Relaxed structures from a DFT study of an interstitial O2 molecule in amorphous In-Ga-Zn oxide (In:Ga:Zn = 5:1:6)

They can include metastable forms and reference structures, such as a clean host or a free molecule. Learned potentials proposed many of the starting structures, and made any amorphous part.

A periodic cell (Ga6In30O92Zn36, net moment 2 μB), relaxed in r2SCAN:
164
Lattice="12.7285 0 0 0 12.7285 0 0 0 12.7285" pbc="T T T"
O 8.329 2.987 0.056
O 5.281 7.113 0.215
Ga 12.492 7.318 0.309
O 11.739 2.397 0.445
Zn 11.303 4.319 0.441
In 4.758 5.045 0.414
O 0.124 5.461 0.365
O 8.335 5.884 0.353
In 7.09 10.357 0.44
Zn 3.951 1.317 0.849
Zn 9.257 7.428 0.997
O 12.171 10.103 1.105
O 2.757 5.625 1.151
O 3.43 8.97 1.195
O 2.067 1.159 1.294
O 9.103 10.416 1.288
O 4.037 11.821 1.398
O 9.76 0.817 1.494
O 5.823 1.56 1.545
In 10.783 11.673 1.471
Zn 1.257 11.988 1.465
In 8.287 4.327 1.822
Zn 5.235 8.331 1.8
O 5.191 11.637 1.755
In 7.724 0.676 1.914
O 0.526 7.726 1.956
O 10.342 4.126 2.121
O 6.046 4.566 2.069
O 12.397 0.171 2.325
O 6.596 9.584 2.349
In 1.028 5.57 2.355
In 11.272 2.101 2.53
Zn 1.939 8.993 2.465
O 10.041 7.936 2.688
Zn 11.809 8.979 2.816
O 0.322 3.367 2.928
Zn 8.754 9.494 2.956
O 1.55 10.834 3.036
O 7.902 2.609 3.051
In 1.842 1.964 3.249
O 5.129 7.154 3.346
In 5.749 2.742 3.378
O 3.662 2.908 3.525
Ga 6.273 5.762 3.522
O 8.106 5.773 3.481
O 7.8 12.134 3.516
O 10.71 10.898 3.614
O 12.156 6.102 3.734
Zn 12.636 11.887 4.007
O 4.672 12.162 4.026
In 10.098 6.231 4.081
O 1.888 5.544 4.252
O 2.347 8.416 4.331
In 6.385 10.76 4.271
O 10.488 1.393 4.399
Zn 9.477 12.448 4.394
Zn 9.197 2.888 4.511
In 3.013 11.09 4.486
O 1.656 0.339 4.584
Ga 4.068 7.869 4.679
O 5.508 4.625 4.796
Zn 0.773 7.259 4.832
O 12.399 8.96 4.849
O 8.223 9.553 4.818
In 12.684 4.371 4.902
In 3.312 4.341 5.041
O 4.706 9.579 4.972
O 6.113 1.718 5.141
O 10.616 4.289 5.114
O 1.487 2.985 5.441
In 10.486 9.885 5.545
Zn 4.947 0.35 5.686
O 10.026 7.582 5.785
O 12.249 11.568 5.896
O 8.332 3.467 6.138
O 4.11 6.688 6.079
Ga 1.666 1.278 6.184
Zn 8.172 8.217 6.243
O 9.546 11.765 6.293
O 0.233 5.993 6.438
O 6.054 11.529 6.35
In 0.731 10.007 6.496
Ga 7.055 2.284 6.571
O 2.689 11.023 6.605
O 3.46 1.094 6.803
In 5.677 5.313 6.794
Zn 10.105 3.671 6.933
Zn 4.732 10.236 6.956
In 11.187 0.266 7.118
O 7.373 6.616 7.055
O 3.281 4.366 7.16
In 11.43 7.134 7.319
O 0.438 1.05 7.505
Zn 3.112 7.642 7.469
O 11.404 9.293 7.502
In 7.784 11.548 7.538
O 5.878 3.314 7.551
Zn 1.488 5.096 7.61
O 7.612 0.92 7.689
O 1.425 8.555 7.684
Zn 4.027 2.635 7.796
O 7.832 9.439 7.758
O 10.431 2.057 7.953
O 10.337 5.344 7.986
O 4.619 8.706 8.047
Zn 3.254 12.284 8.152
Zn 6.279 7.727 8.344
Zn 8.423 5.644 8.422
O 0.455 3.89 8.774
O 5.623 5.817 8.852
O 2.227 6.462 8.875
O 10.953 11.883 8.9
O 4.665 11.395 9.119
In 8.688 1.813 9.201
Ga 11.224 10.098 9.177
In 0.828 1.965 9.4
O 8.177 3.849 9.365
O 2.567 0.804 9.473
In 3.769 5.304 9.517
O 11.96 6.991 9.48
O 4.194 3.285 9.615
Zn 6.186 3.655 9.571
In 11.623 4.881 9.595
Zn 8 9.541 9.736
In 1.228 8.191 9.77
O 7.678 11.535 9.825
Zn 4.753 9.536 9.914
O 6.44 8.451 10.14
O 8.61 6.483 10.242
O 9.885 9.297 10.186
O 0.05 9.926 10.17
O 6.637 1.631 10.438
Zn 10.301 7.405 10.54
Zn 11.373 12.625 10.632
In 5.771 12.351 10.679
O 9.753 1.121 10.808
O 3.153 8.901 10.819
O 0.313 0.681 11.009
Zn 3.448 2.248 11.008
Zn 2.206 12.515 11.077
O 10.662 4.414 11.311
In 8.577 4.605 11.339
Zn 8.772 12.202 11.339
O 1.633 3.016 11.379
O 6.355 4.643 11.511
O 3.343 5.657 11.459
In 6.945 7.066 11.62
O 4.068 0.497 11.74
O 1.026 7.972 11.912
O 5.4 10.535 11.855
O 10.518 11.5 11.987
Zn 0.293 10.032 12.092
In 6.335 2.455 12.318
Zn 1.848 4.664 12.294
Zn 9.97 9.617 12.271
In 3.082 7.487 12.446
O 10.816 7.726 12.448
Zn 3.55 10.295 12.365
O 1.836 11.237 12.45
Zn 9.971 1.877 12.54
O 8.103 8.618 12.472
Zn 0.725 1.809 12.634
O 4.323 3.063 12.672
O 7.354 12.442 12.677

A periodic cell (Ga6In30O92Zn36, net moment 2 μB), relaxed in HSE06:
164
Lattice="12.7285 0 0 0 12.7285 0 0 0 12.7285" pbc="T T T"
O 8.342 3.007 0.046
O 5.286 7.102 0.197
Ga 12.489 7.296 0.296
O 11.748 2.368 0.434
Zn 11.322 4.291 0.428
In 4.781 5.051 0.41
O 0.133 5.447 0.377
O 8.342 5.892 0.358
In 7.08 10.382 0.459
Zn 3.971 1.375 0.85
Zn 9.254 7.445 1.013
O 2.766 5.596 1.148
O 12.176 10.114 1.113
O 3.373 8.889 1.156
O 2.101 1.124 1.327
O 9.098 10.416 1.305
O 9.759 0.806 1.483
O 5.864 1.624 1.54
In 10.776 11.667 1.456
O 4.948 11.936 1.509
Zn 1.258 11.953 1.482
O 3.924 11.361 1.704
In 8.305 4.335 1.817
Zn 5.197 8.334 1.781
In 7.734 0.696 1.928
O 0.514 7.717 1.939
O 10.346 4.081 2.098
O 6.06 4.59 2.071
O 12.381 0.136 2.32
In 1.038 5.586 2.348
O 6.416 9.723 2.299
In 11.277 2.08 2.511
Zn 1.941 8.97 2.483
O 10.048 7.938 2.705
Zn 11.817 8.961 2.813
O 0.322 3.336 2.923
O 7.907 2.632 3.046
Zn 8.867 9.579 3.019
O 1.542 10.812 3.084
In 1.855 1.97 3.253
In 5.768 2.774 3.378
O 5.187 7.192 3.361
O 3.677 2.899 3.528
Ga 6.299 5.778 3.52
O 8.133 5.765 3.485
O 7.796 12.162 3.525
O 10.667 10.861 3.638
O 12.156 6.097 3.725
Zn 12.637 11.881 4.014
O 4.679 12.192 4.016
In 10.107 6.254 4.102
O 1.872 5.491 4.237
In 6.359 10.774 4.23
O 2.349 8.327 4.302
O 10.486 1.398 4.365
Zn 9.472 12.455 4.417
Zn 9.218 2.91 4.493
In 3.016 11.159 4.49
O 1.651 0.356 4.584
Ga 4.081 7.878 4.671
O 5.505 4.655 4.788
Zn 0.772 7.236 4.84
O 8.15 9.556 4.797
In 12.688 4.362 4.871
O 12.415 8.961 4.87
O 4.655 9.611 4.948
In 3.316 4.329 5.024
O 6.109 1.767 5.146
O 10.635 4.308 5.115
O 1.478 2.983 5.439
In 10.525 9.895 5.586
Zn 4.972 0.371 5.673
O 10.025 7.609 5.792
O 12.254 11.555 5.907
O 8.36 3.457 6.134
O 4.132 6.716 6.081
Ga 1.667 1.288 6.188
Zn 8.157 8.242 6.238
O 6.049 11.536 6.34
O 9.559 11.758 6.313
O 0.223 5.987 6.438
In 0.751 9.998 6.492
Ga 7.067 2.306 6.571
O 2.674 11.04 6.589
O 3.462 1.103 6.802
In 5.667 5.336 6.786
Zn 10.124 3.66 6.928
Zn 4.722 10.236 6.918
O 3.28 4.37 7.122
O 7.369 6.623 7.064
In 11.206 0.244 7.15
In 11.423 7.121 7.315
O 0.445 1.055 7.512
O 5.897 3.347 7.542
Zn 3.134 7.648 7.484
O 11.419 9.273 7.515
In 7.768 11.562 7.522
Zn 1.479 5.077 7.609
O 7.612 0.932 7.686
O 1.455 8.581 7.702
O 7.844 9.471 7.749
Zn 4.048 2.658 7.77
O 10.427 2.031 7.942
O 10.34 5.336 7.986
O 4.638 8.729 8.039
Zn 3.262 12.303 8.155
Zn 8.425 5.638 8.425
Zn 6.275 7.723 8.359
O 0.456 3.877 8.808
O 5.595 5.825 8.838
O 2.229 6.45 8.864
O 10.994 11.861 8.911
In 8.692 1.815 9.192
Ga 11.234 10.077 9.187
O 4.645 11.412 9.151
In 0.84 1.953 9.414
O 8.186 3.839 9.378
O 2.571 0.814 9.485
In 3.764 5.304 9.518
O 11.951 6.976 9.466
O 4.194 3.298 9.595
Zn 6.189 3.672 9.57
In 11.621 4.879 9.588
Zn 7.997 9.565 9.718
In 1.223 8.176 9.76
O 7.661 11.551 9.821
Zn 4.757 9.541 9.902
O 6.453 8.455 10.146
O 9.88 9.293 10.184
O 0.047 9.89 10.183
O 8.604 6.482 10.25
O 6.623 1.619 10.457
Zn 10.3 7.406 10.547
Zn 11.365 12.618 10.646
In 5.754 12.352 10.699
O 9.745 1.122 10.796
O 3.156 8.851 10.796
O 0.317 0.669 11.005
Zn 3.475 2.245 10.992
Zn 2.224 12.521 11.098
O 10.664 4.434 11.301
In 8.582 4.619 11.342
Zn 8.748 12.22 11.338
O 1.652 2.983 11.399
O 6.373 4.643 11.507
O 3.344 5.63 11.454
In 6.962 7.091 11.632
O 4.062 0.5 11.773
O 1.02 7.934 11.892
O 5.388 10.545 11.863
O 10.493 11.498 11.991
Zn 0.314 10.009 12.101
In 6.358 2.478 12.311
Zn 1.866 4.629 12.31
Zn 9.948 9.617 12.267
Zn 3.532 10.219 12.321
In 3.064 7.439 12.42
Zn 9.965 1.875 12.537
O 10.816 7.728 12.455
O 8.089 8.638 12.501
O 1.85 11.219 12.454
Zn 0.739 1.779 12.643
O 4.351 3.087 12.653
O 7.356 12.443 12.705

A periodic cell (Ga6In30O92Zn36, charge -1, net moment 1 μB), relaxed in r2SCAN:
164
Lattice="12.7285 0 0 0 12.7285 0 0 0 12.7285" pbc="T T T"
O 8.28 2.991 0.064
O 4.255 3.111 0.064
Zn 3.773 10.563 0.1
O 5.207 7.185 0.18
Ga 12.449 7.41 0.294
In 4.691 5.115 0.427
O 8.267 5.886 0.381
O 11.633 2.506 0.532
In 7.108 10.347 0.506
Zn 11.316 4.445 0.627
O 0.13 5.602 0.599
Zn 3.95 1.239 0.886
O 12.646 10.649 0.852
O 1.956 1.241 1.038
Zn 9.202 7.427 1.014
Zn 1.122 12.148 0.965
O 2.788 5.8 1.215
O 3.263 9.006 1.22
O 9.183 10.321 1.34
O 9.782 0.743 1.489
O 5.848 1.527 1.506
In 10.864 11.604 1.465
O 3.882 11.985 1.567
In 8.189 4.305 1.827
Zn 5.095 8.338 1.788
In 7.729 0.652 1.89
O 0.353 8.044 1.92
O 5.942 4.507 2.078
O 2.725 11.694 2.227
O 10.248 4.249 2.257
O 6.236 9.782 2.263
O 12.439 0.202 2.447
Zn 1.783 9.283 2.527
In 11.173 2.04 2.607
In 1.29 6.152 2.556
O 9.934 7.78 2.752
In 1.688 1.721 3.048
O 7.87 2.562 3.043
O 0.185 3.099 3.123
Zn 8.997 9.548 3.094
In 5.682 2.642 3.347
O 5.165 7.166 3.33
Zn 11.758 8.198 3.349
O 3.555 2.597 3.529
O 7.972 5.641 3.54
O 7.775 12.085 3.469
Ga 6.155 5.676 3.551
O 12.159 6.182 3.723
O 10.63 10.841 3.684
O 2.237 7.832 3.93
O 1.285 10.455 4.037
O 4.811 12.282 4.005
In 9.991 5.98 4.052
Zn 12.531 11.85 4.059
In 6.311 10.725 4.18
O 1.843 5.254 4.329
Zn 9.392 12.398 4.42
O 10.372 1.332 4.463
In 3.043 11.444 4.459
Zn 9.099 2.829 4.556
Ga 3.97 7.822 4.568
O 1.6 0.405 4.668
In 12.668 4.325 4.823
O 5.351 4.549 4.798
O 8.069 9.508 4.778
O 4.431 9.608 4.797
In 3.238 3.989 5.064
O 10.615 4.199 5.123
O 6.136 1.783 5.177
O 12.262 8.666 5.163
Zn 0.937 7.144 5.258
Zn 5.042 0.377 5.741
O 9.872 7.391 5.714
In 10.471 9.9 5.687
O 1.372 3.089 5.873
O 12.125 11.47 5.974
O 4.118 6.821 6.08
O 8.334 3.483 6.191
Zn 8.108 8.143 6.192
In 0.888 10.047 6.215
Ga 1.629 1.318 6.27
O 9.455 11.745 6.321
O 5.96 11.462 6.367
O 0.143 5.853 6.486
Ga 7.036 2.335 6.64
O 2.756 11.127 6.619
O 3.489 1.165 6.781
In 5.495 5.313 6.812
Zn 4.588 10.14 6.751
Zn 10.124 3.632 6.962
O 3.394 4.356 7.149
O 7.262 6.573 7.073
In 11.122 0.224 7.17
In 11.319 7.072 7.23
O 1.372 8.482 7.411
Zn 1.471 4.831 7.51
Zn 3.133 7.654 7.527
In 7.711 11.511 7.527
O 0.423 0.874 7.567
O 5.879 3.345 7.638
O 11.073 9.144 7.574
O 7.54 0.899 7.701
O 7.764 9.393 7.724
O 10.369 2.01 7.989
Zn 4.029 2.615 7.969
O 10.295 5.298 8.025
O 4.597 8.812 8.047
Zn 3.259 12.357 8.095
Zn 6.219 7.762 8.328
Zn 8.38 5.636 8.4
O 2.102 6.364 8.714
O 0.366 3.805 8.763
O 5.498 5.876 8.89
O 10.814 11.838 8.934
In 8.597 1.81 9.244
Ga 11.136 10.054 9.159
O 2.652 1.042 9.419
In 0.761 1.905 9.406
O 8.163 3.871 9.423
O 11.916 6.973 9.458
O 4.317 11.521 9.497
Zn 6.158 3.896 9.598
In 11.622 4.874 9.627
In 3.642 5.377 9.584
In 1.133 8.096 9.604
O 4.206 3.39 9.735
Zn 7.957 9.494 9.696
O 7.633 11.501 9.798
Zn 4.642 9.569 9.966
O 0.051 9.886 9.97
O 6.369 8.479 10.141
O 8.557 6.494 10.246
O 9.814 9.271 10.216
O 6.71 1.607 10.477
Zn 10.276 7.379 10.541
O 3.083 8.564 10.464
Zn 11.333 12.596 10.634
O 9.726 1.126 10.83
Zn 2.814 12.371 10.76
In 5.867 12.355 10.777
O 0.205 0.738 11.007
Zn 3.339 2.397 11.119
Zn 8.774 12.179 11.3
O 1.546 3.197 11.4
In 8.594 4.632 11.38
O 10.697 4.591 11.423
O 6.317 4.7 11.545
O 3.231 5.692 11.524
In 6.888 7.082 11.606
O 4.261 0.675 11.747
Zn 0.539 10.109 11.823
O 0.954 8.036 11.852
O 5.422 10.51 11.891
O 10.466 11.46 11.989
O 2.12 11.261 12.093
Zn 9.878 9.604 12.226
In 6.238 2.499 12.288
In 3.044 7.638 12.329
Zn 0.564 1.956 12.511
Zn 1.742 4.779 12.457
O 10.76 7.779 12.466
O 8.045 8.602 12.517
Zn 9.935 1.891 12.557
O 7.383 12.377 12.676

A periodic cell (Ga6In30O92Zn36, charge -1, net moment 1 μB), relaxed in HSE06:
164
Lattice="12.7285 0 0 0 12.7285 0 0 0 12.7285" pbc="T T T"
O 4.292 3.131 0.036
Zn 3.759 10.514 0.045
O 8.277 3.01 0.058
O 5.217 7.175 0.17
Ga 12.453 7.399 0.298
In 4.71 5.121 0.416
O 8.275 5.886 0.384
O 11.637 2.483 0.53
In 7.106 10.351 0.515
Zn 11.325 4.421 0.628
O 0.134 5.595 0.611
O 12.603 10.633 0.837
Zn 3.955 1.273 0.875
Zn 9.207 7.431 1.02
Zn 1.091 12.128 0.974
O 1.961 1.217 1.083
O 2.799 5.795 1.207
O 3.254 8.981 1.196
O 9.182 10.309 1.364
In 10.838 11.6 1.444
O 9.759 0.737 1.476
O 5.848 1.542 1.509
O 3.867 11.927 1.543
In 8.201 4.309 1.825
Zn 5.087 8.33 1.78
In 7.717 0.653 1.907
O 0.356 8.034 1.922
O 5.949 4.525 2.077
O 6.174 9.822 2.233
O 2.783 11.648 2.221
O 10.246 4.216 2.251
O 12.393 0.147 2.431
In 1.298 6.156 2.536
Zn 1.802 9.257 2.542
In 11.175 2.003 2.588
O 9.932 7.768 2.768
O 7.855 2.572 3.029
In 1.719 1.762 3.065
O 0.169 3.061 3.131
Zn 9 9.54 3.129
In 5.689 2.667 3.338
O 5.186 7.183 3.339
Zn 11.754 8.202 3.348
O 3.567 2.638 3.53
O 7.987 5.635 3.539
Ga 6.17 5.689 3.546
O 7.761 12.096 3.481
O 12.163 6.185 3.726
O 10.616 10.799 3.737
O 2.253 7.81 3.923
O 1.316 10.457 4.046
O 4.801 12.279 4.019
In 9.99 5.993 4.075
Zn 12.537 11.825 4.057
In 6.289 10.726 4.162
O 1.827 5.233 4.287
O 10.353 1.328 4.422
Zn 9.389 12.379 4.433
Zn 9.108 2.839 4.528
In 3.044 11.463 4.496
Ga 3.982 7.828 4.57
O 1.609 0.425 4.652
O 7.971 9.482 4.746
In 12.665 4.317 4.8
O 5.347 4.587 4.797
O 4.42 9.613 4.807
In 3.242 4.026 5.054
O 10.627 4.214 5.122
O 6.111 1.827 5.177
Zn 0.904 7.12 5.209
O 12.286 8.67 5.167
Zn 5.061 0.389 5.736
O 9.877 7.401 5.725
In 10.533 9.915 5.725
O 1.377 3.099 5.847
O 12.157 11.465 5.992
O 4.113 6.832 6.081
O 8.351 3.47 6.172
Zn 8.104 8.167 6.19
In 0.919 10.036 6.213
Ga 1.633 1.336 6.258
O 9.473 11.733 6.34
O 5.964 11.479 6.38
O 0.141 5.854 6.48
Ga 7.039 2.353 6.63
O 2.755 11.136 6.628
O 3.484 1.171 6.785
In 5.492 5.336 6.806
Zn 4.6 10.151 6.754
Zn 10.128 3.617 6.956
O 3.386 4.369 7.126
O 7.261 6.58 7.085
In 11.137 0.208 7.195
In 11.318 7.056 7.232
O 0.417 0.909 7.549
Zn 1.458 4.836 7.516
Zn 3.136 7.664 7.535
O 1.389 8.516 7.451
In 7.708 11.524 7.522
O 5.895 3.379 7.623
O 11.074 9.118 7.589
O 7.536 0.915 7.693
O 7.773 9.419 7.721
Zn 4.049 2.644 7.931
O 10.355 1.985 7.978
O 10.302 5.286 8.026
O 4.605 8.82 8.049
Zn 3.253 12.374 8.105
Zn 6.218 7.761 8.339
Zn 8.389 5.635 8.406
O 2.109 6.367 8.724
O 0.372 3.807 8.798
O 5.469 5.881 8.876
O 10.852 11.818 8.936
In 8.584 1.815 9.238
Ga 11.142 10.035 9.169
O 2.626 1.033 9.43
In 0.757 1.899 9.402
O 8.161 3.866 9.432
O 11.916 6.956 9.456
O 4.31 11.528 9.507
Zn 6.155 3.939 9.59
In 11.616 4.872 9.629
In 3.632 5.369 9.584
In 1.137 8.093 9.609
O 4.208 3.395 9.708
Zn 7.955 9.512 9.686
O 7.617 11.514 9.791
Zn 4.645 9.565 9.961
O 0.044 9.854 9.988
O 6.384 8.469 10.147
O 9.812 9.266 10.217
O 8.563 6.488 10.255
O 6.716 1.583 10.502
Zn 10.281 7.381 10.548
O 3.073 8.587 10.491
Zn 11.304 12.598 10.644
O 9.704 1.135 10.821
Zn 2.819 12.366 10.772
In 5.853 12.352 10.783
O 0.171 0.761 10.994
Zn 3.357 2.396 11.098
Zn 8.738 12.206 11.304
O 1.569 3.185 11.428
In 8.595 4.639 11.382
O 10.693 4.581 11.413
O 6.332 4.717 11.535
O 3.242 5.69 11.518
In 6.905 7.091 11.615
O 4.255 0.674 11.751
Zn 0.55 10.083 11.833
O 0.957 8.001 11.852
O 5.432 10.514 11.882
O 10.423 11.464 11.987
O 2.101 11.264 12.107
Zn 9.874 9.601 12.227
In 6.255 2.505 12.286
In 3.044 7.615 12.322
Zn 0.577 1.943 12.512
Zn 1.759 4.773 12.463
O 10.767 7.778 12.476
O 8.041 8.611 12.532
Zn 9.924 1.895 12.555
O 7.372 12.368 12.705

A periodic cell (Ga6In30O92Zn36, charge -2), relaxed in r2SCAN:
164
Lattice="12.7285 0 0 0 12.7285 0 0 0 12.7285" pbc="T T T"
O 8.264 2.984 0.065
O 4.266 3.108 0.093
Zn 3.779 10.577 0.124
O 5.213 7.169 0.181
Ga 12.462 7.442 0.305
In 4.685 5.106 0.44
O 8.276 5.881 0.387
O 11.636 2.518 0.534
In 7.097 10.339 0.503
Zn 11.324 4.458 0.634
O 0.124 5.63 0.605
O 12.647 10.644 0.833
Zn 3.978 1.041 0.899
O 1.963 1.236 1.013
Zn 9.204 7.43 1.013
Zn 1.204 12.097 0.994
O 2.783 5.756 1.236
O 3.281 8.961 1.205
O 9.193 10.332 1.327
O 9.787 0.747 1.481
O 5.858 1.501 1.509
In 10.887 11.61 1.457
O 3.927 11.889 1.549
In 8.179 4.295 1.828
Zn 5.104 8.335 1.791
In 7.739 0.646 1.881
O 0.366 8.077 1.931
O 5.94 4.49 2.091
O 10.242 4.253 2.257
O 6.335 9.705 2.293
O 2.674 11.556 2.259
O 12.427 0.202 2.451
Zn 1.801 9.355 2.509
In 11.183 2.036 2.609
In 1.311 6.197 2.572
O 9.937 7.788 2.751
In 1.705 1.713 3.011
O 7.867 2.553 3.048
O 0.197 3.092 3.126
Zn 8.978 9.555 3.08
In 5.669 2.607 3.344
O 5.15 7.145 3.327
Zn 11.765 8.205 3.364
O 7.967 5.638 3.536
O 7.789 12.076 3.456
O 3.551 2.599 3.551
Ga 6.149 5.662 3.56
O 12.161 6.182 3.704
O 10.63 10.847 3.684
O 2.236 7.859 3.934
In 9.992 5.971 4.033
O 4.838 12.312 4.048
O 1.242 10.448 4.082
Zn 12.53 11.86 4.067
In 6.309 10.745 4.177
O 1.853 5.275 4.343
In 3.046 11.459 4.386
Zn 9.398 12.402 4.414
O 10.371 1.337 4.465
Zn 9.094 2.83 4.558
Ga 3.973 7.828 4.566
O 1.594 0.425 4.656
In 12.675 4.338 4.808
O 5.349 4.55 4.817
O 8.11 9.531 4.804
O 4.446 9.612 4.78
In 3.237 3.992 5.072
O 10.622 4.191 5.114
O 6.132 1.791 5.194
O 12.227 8.642 5.2
Zn 0.959 7.166 5.288
O 9.844 7.333 5.71
In 10.455 9.92 5.682
Zn 5.036 0.382 5.776
O 1.364 3.112 5.893
O 12.111 11.471 5.99
O 4.112 6.83 6.083
O 8.335 3.487 6.195
Zn 8.118 8.141 6.2
In 0.897 10.059 6.2
Ga 1.629 1.332 6.256
O 9.449 11.771 6.322
O 5.973 11.461 6.381
O 0.139 5.855 6.48
O 2.758 11.141 6.601
Ga 7.033 2.344 6.651
Zn 4.573 10.16 6.733
O 3.482 1.187 6.783
In 5.483 5.315 6.825
Zn 10.131 3.639 6.956
O 7.253 6.572 7.081
In 11.12 0.237 7.168
O 3.396 4.356 7.16
In 11.311 7.077 7.203
O 1.367 8.478 7.388
Zn 1.465 4.824 7.499
Zn 3.139 7.666 7.54
In 7.716 11.51 7.532
O 0.419 0.89 7.555
O 11.006 9.135 7.574
O 7.541 0.905 7.706
O 5.875 3.347 7.659
O 7.767 9.387 7.731
O 10.37 2.021 7.991
Zn 4.019 2.613 7.997
O 10.297 5.299 8.024
O 4.602 8.831 8.033
Zn 3.239 12.356 8.083
Zn 6.213 7.771 8.323
Zn 8.383 5.64 8.4
O 2.091 6.362 8.702
O 0.365 3.815 8.77
O 5.478 5.888 8.896
O 10.802 11.841 8.927
Ga 11.117 10.056 9.148
In 8.597 1.821 9.245
O 2.651 1.04 9.401
In 0.771 1.915 9.4
O 8.161 3.881 9.421
O 11.911 6.978 9.452
O 4.328 11.524 9.475
Zn 6.15 3.905 9.612
In 11.617 4.881 9.629
In 3.624 5.382 9.592
In 1.121 8.091 9.595
Zn 7.953 9.487 9.703
O 4.194 3.396 9.758
O 7.643 11.499 9.795
O 0.04 9.884 9.942
Zn 4.641 9.577 9.962
O 6.367 8.471 10.141
O 8.565 6.495 10.248
O 9.81 9.277 10.225
O 3.093 8.526 10.416
O 6.729 1.61 10.476
Zn 10.278 7.386 10.546
Zn 11.328 12.603 10.623
O 9.725 1.135 10.832
Zn 2.84 12.386 10.755
In 5.875 12.351 10.758
O 0.192 0.753 10.987
Zn 3.335 2.427 11.179
Zn 8.777 12.185 11.302
O 1.532 3.203 11.412
In 8.589 4.627 11.384
O 10.694 4.586 11.425
O 6.323 4.715 11.538
O 3.213 5.695 11.534
In 6.886 7.07 11.604
O 4.298 0.708 11.704
O 0.958 8.05 11.842
Zn 0.525 10.136 11.796
O 5.425 10.498 11.869
O 2.125 11.243 12.042
O 10.47 11.469 11.978
Zn 9.881 9.612 12.233
In 6.21 2.475 12.291
In 3.054 7.649 12.303
Zn 0.564 1.93 12.516
Zn 1.732 4.774 12.487
O 10.768 7.79 12.469
O 8.044 8.596 12.513
Zn 9.938 1.905 12.557
O 7.381 12.365 12.67

A periodic cell (Ga6In30O92Zn36, charge -2), relaxed in HSE06:
164
Lattice="12.7285 0 0 0 12.7285 0 0 0 12.7285" pbc="T T T"
O 8.258 3.008 0.06
O 4.3 3.12 0.071
Zn 3.786 10.578 0.134
O 5.223 7.159 0.171
Ga 12.47 7.44 0.308
In 4.698 5.108 0.428
O 8.278 5.886 0.384
O 11.629 2.511 0.543
In 7.102 10.341 0.51
Zn 11.326 4.451 0.641
O 0.129 5.63 0.618
O 12.611 10.642 0.808
Zn 3.978 1.026 0.895
O 1.951 1.231 1.047
Zn 9.212 7.434 1.013
Zn 1.19 12.077 1.024
O 2.796 5.747 1.233
O 3.282 8.945 1.186
O 9.203 10.317 1.348
In 10.863 11.609 1.426
O 9.767 0.743 1.465
O 5.859 1.509 1.51
O 3.901 11.88 1.568
In 8.184 4.308 1.824
Zn 5.103 8.321 1.785
In 7.73 0.646 1.898
O 0.368 8.075 1.935
O 5.943 4.505 2.091
O 10.234 4.273 2.26
O 6.295 9.729 2.267
O 2.682 11.541 2.263
O 12.377 0.144 2.442
Zn 1.827 9.331 2.523
In 11.191 1.987 2.594
In 1.322 6.202 2.55
O 9.937 7.774 2.761
In 1.738 1.751 3.026
O 7.856 2.566 3.029
O 0.179 3.05 3.137
Zn 8.989 9.547 3.113
In 5.677 2.629 3.33
O 5.167 7.157 3.338
Zn 11.757 8.217 3.364
O 7.974 5.635 3.537
O 7.776 12.084 3.466
O 3.567 2.628 3.555
Ga 6.159 5.671 3.558
O 12.177 6.193 3.717
O 10.617 10.799 3.738
O 2.249 7.835 3.923
In 9.997 5.971 4.036
O 1.262 10.438 4.099
Zn 12.534 11.829 4.067
O 4.835 12.294 4.057
In 6.296 10.734 4.16
O 1.839 5.247 4.297
O 10.348 1.33 4.423
In 3.043 11.468 4.389
Zn 9.393 12.378 4.428
Zn 9.102 2.838 4.529
O 1.605 0.439 4.637
Ga 3.98 7.83 4.568
In 12.677 4.326 4.789
O 5.343 4.584 4.82
O 8.026 9.511 4.78
O 4.433 9.612 4.781
In 3.242 4.022 5.063
O 10.637 4.2 5.112
O 6.11 1.828 5.187
Zn 0.913 7.137 5.224
O 12.247 8.648 5.207
O 9.852 7.33 5.713
In 10.51 9.935 5.723
Zn 5.052 0.389 5.765
O 1.372 3.117 5.87
O 12.139 11.466 6.011
O 4.103 6.84 6.086
Ga 1.637 1.342 6.242
O 8.351 3.47 6.177
Zn 8.12 8.153 6.194
In 0.927 10.051 6.206
O 9.464 11.759 6.344
O 5.975 11.475 6.389
O 0.14 5.855 6.475
Ga 7.032 2.36 6.638
O 2.763 11.155 6.595
Zn 4.577 10.169 6.724
O 3.481 1.191 6.788
In 5.475 5.338 6.82
Zn 10.133 3.623 6.948
O 3.39 4.367 7.136
O 7.25 6.577 7.093
In 11.135 0.22 7.195
In 11.309 7.056 7.202
O 1.384 8.52 7.439
O 0.417 0.919 7.537
Zn 1.454 4.826 7.505
In 7.71 11.52 7.526
O 5.89 3.379 7.644
Zn 3.139 7.676 7.551
O 11.002 9.105 7.588
O 7.532 0.919 7.698
O 7.776 9.407 7.727
O 10.353 1.994 7.98
Zn 4.039 2.641 7.963
O 10.304 5.284 8.025
O 4.611 8.84 8.028
Zn 3.239 12.369 8.088
Zn 6.215 7.778 8.329
Zn 8.391 5.636 8.404
O 2.094 6.36 8.71
O 0.367 3.813 8.799
O 5.447 5.894 8.883
O 10.84 11.819 8.93
In 8.58 1.824 9.239
Ga 11.126 10.034 9.158
O 2.626 1.026 9.414
In 0.77 1.907 9.393
O 8.156 3.874 9.43
O 11.91 6.959 9.452
O 4.324 11.529 9.483
Zn 6.142 3.954 9.604
In 11.611 4.876 9.632
In 3.613 5.379 9.598
In 1.121 8.084 9.598
O 4.19 3.404 9.735
Zn 7.953 9.502 9.693
O 7.629 11.509 9.786
Zn 4.639 9.573 9.954
O 0.036 9.854 9.959
O 6.378 8.466 10.147
O 9.81 9.269 10.225
O 8.568 6.489 10.254
O 3.085 8.533 10.422
O 6.737 1.578 10.504
Zn 10.283 7.385 10.552
Zn 11.301 12.607 10.631
O 9.704 1.147 10.822
In 5.864 12.342 10.763
Zn 2.849 12.373 10.763
O 0.151 0.788 10.976
Zn 3.35 2.429 11.165
Zn 8.743 12.213 11.304
O 1.552 3.2 11.436
In 8.586 4.635 11.383
O 10.687 4.582 11.416
O 6.332 4.733 11.528
O 3.224 5.701 11.533
In 6.9 7.081 11.61
O 4.294 0.705 11.707
O 0.969 8.025 11.845
Zn 0.553 10.118 11.801
O 5.432 10.508 11.874
O 10.429 11.474 11.972
O 2.125 11.247 12.061
Zn 9.882 9.61 12.23
In 6.225 2.473 12.292
In 3.066 7.645 12.289
Zn 0.566 1.931 12.515
Zn 1.747 4.777 12.492
O 10.779 7.789 12.476
O 8.044 8.607 12.52
Zn 9.925 1.914 12.554
O 7.377 12.355 12.701
